Relaxed structures: Pm-3m TmAu(110) on P-3m1 BaMg2Sb2(10-11)

5 cells of TmAu(110) on 2 of BaMg2Sb2(10-11), with [1-10] along [1-210]; the film is strained by +4.2% and −3.8% in the plane and −0.3% along its normal. The learned potential PET-MAD placed the film on the substrate, for up to three pairs of terminations. DFT then relaxed up to 6 Å on each side of the interface, with the rest of the substrate held and the rest of the film rigid, and the same atoms of each slab alone.

The interface (25 Au, 12 Ba, 24 Mg, 24 Sb and 25 Tm atoms), relaxed in r2SCAN+rVV10:
110
Lattice="4.7759 0 0 0 18.277 0 0 0 46.08" pbc="T T F"
Mg 2.39 4.942 6.692
Mg 0.002 14.08 6.692
Sb 0.003 6.345 7.05
Sb 2.391 15.484 7.05
Ba 2.39 8.935 7.275
Ba 0.003 18.073 7.275
Sb 2.39 2.319 7.527
Sb 0.002 11.457 7.527
Mg 0.003 3.673 8.428
Mg 2.391 12.811 8.428
Mg 0.003 6.783 9.917
Mg 2.391 15.921 9.917
Sb 2.388 8.212 10.728
Sb 0 17.351 10.728
Ba 2.388 1.651 10.995
Ba 0 10.789 10.995
Sb 0 4.226 11.234
Sb 2.388 13.364 11.234
Mg 2.388 5.632 12.067
Mg 0 14.771 12.067
Mg 2.388 8.68 13.612
Mg 0 17.818 13.612
Sb 2.388 0.948 14.444
Sb 0 10.086 14.444
Ba 0 3.523 14.683
Ba 2.388 12.661 14.683
Sb 2.388 6.098 14.923
Sb 0 15.236 14.923
Mg 0 7.504 15.755
Mg 2.388 16.642 15.755
Mg 2.388 1.413 17.3
Mg 0 10.552 17.3
Sb 0 2.82 18.132
Sb 2.388 11.958 18.132
Ba 2.388 5.395 18.372
Ba 0 14.533 18.372
Sb 0 7.97 18.611
Sb 2.388 17.108 18.611
Mg 0 0.237 19.443
Mg 2.388 9.376 19.443
Mg 0 3.285 20.988
Mg 2.388 12.424 20.988
Sb 2.388 4.692 21.821
Sb 0 13.83 21.821
Ba 0.054 7.263 22.149
Ba 2.332 16.402 22.065
Sb 4.681 0.688 22.272
Sb 2.487 9.82 22.312
Mg 2.274 2.072 23.044
Mg 0.123 11.243 23.083
Mg 4.744 14.345 24.585
Mg 2.348 5.182 24.719
Sb 2.189 15.716 25.555
Ba 4.407 18.203 25.744
Ba 2.808 9.231 25.831
Sb 1.905 2.486 25.863
Sb 0.46 11.764 25.87
Sb 0.197 6.486 26.016
Mg 4.234 3.693 26.696
Mg 2.909 13.2 26.723
Tm 1.313 15.782 28.712
Tm 1.401 1.244 28.868
Tm 1.301 4.88 28.859
Tm 0.924 12.017 28.92
Tm 1.002 8.412 28.954
Au 3.36 10.178 29.232
Au 3.739 17.665 29.152
Au 3.736 3.04 29.266
Au 3.527 6.654 29.3
Au 3.47 13.891 29.255
Au 1.295 2.979 31.324
Au 1.125 13.967 31.305
Au 1.277 17.588 31.293
Au 1.122 6.623 31.405
Au 1.05 10.279 31.408
Tm 3.604 15.794 31.438
Tm 3.658 1.117 31.48
Tm 3.603 4.791 31.504
Tm 3.488 8.457 31.507
Tm 3.47 12.118 31.5
Tm 1.178 1.139 33.898
Au 3.566 2.967 33.898
Tm 1.178 4.795 33.898
Au 3.566 6.623 33.898
Tm 1.178 8.45 33.898
Au 3.566 10.278 33.898
Tm 1.178 12.106 33.898
Au 3.566 13.933 33.898
Tm 1.178 15.761 33.898
Au 3.566 17.589 33.898
Tm 3.562 1.145 36.442
Tm 3.562 4.8 36.442
Tm 3.562 8.456 36.442
Tm 3.562 12.111 36.442
Tm 3.562 15.767 36.442
Au 1.175 2.974 36.698
Au 1.175 6.63 36.698
Au 1.175 10.285 36.698
Au 1.175 13.941 36.698
Au 1.175 17.596 36.698
Au 3.56 2.977 38.794
Au 3.56 6.632 38.794
Au 3.56 10.288 38.794
Au 3.56 13.943 38.794
Au 3.56 17.598 38.794
Tm 1.173 1.15 39.17
Tm 1.173 4.805 39.17
Tm 1.173 8.461 39.17
Tm 1.173 12.116 39.17
Tm 1.173 15.772 39.17

The strained slab of Pm-3m TmAu(110) alone (25 Au and 25 Tm atoms), relaxed in r2SCAN+rVV10:
50
Lattice="4.7759 0 0 0 18.277 0 0 0 24" pbc="T T F"
Tm 1.176 1.12 6.998
Tm 1.176 4.775 6.998
Tm 1.176 8.431 6.998
Tm 1.176 12.086 6.998
Tm 1.176 15.741 6.998
Au 3.563 2.947 7.308
Au 3.563 6.603 7.308
Au 3.563 10.258 7.308
Au 3.563 13.914 7.308
Au 3.563 17.569 7.308
Au 1.176 2.948 9.444
Au 1.176 6.604 9.444
Au 1.176 10.259 9.444
Au 1.176 13.915 9.444
Au 1.176 17.57 9.444
Tm 3.564 1.12 9.551
Tm 3.564 4.775 9.551
Tm 3.564 8.431 9.551
Tm 3.564 12.086 9.551
Tm 3.564 15.742 9.551
Tm 1.178 1.115 11.985
Au 3.566 2.943 11.985
Tm 1.178 4.77 11.985
Au 3.566 6.598 11.985
Tm 1.178 8.426 11.985
Au 3.566 10.253 11.985
Tm 1.178 12.081 11.985
Au 3.566 13.909 11.985
Tm 1.178 15.737 11.985
Au 3.566 17.564 11.985
Tm 3.562 1.12 14.529
Tm 3.562 4.776 14.529
Tm 3.562 8.431 14.529
Tm 3.562 12.086 14.529
Tm 3.562 15.742 14.529
Au 1.175 2.95 14.784
Au 1.175 6.605 14.784
Au 1.175 10.261 14.784
Au 1.175 13.916 14.784
Au 1.175 17.571 14.784
Au 3.56 2.952 16.881
Au 3.56 6.608 16.881
Au 3.56 10.263 16.881
Au 3.56 13.918 16.881
Au 3.56 17.574 16.881
Tm 1.172 1.125 17.256
Tm 1.172 4.781 17.256
Tm 1.172 8.436 17.256
Tm 1.172 12.092 17.256
Tm 1.172 15.747 17.256
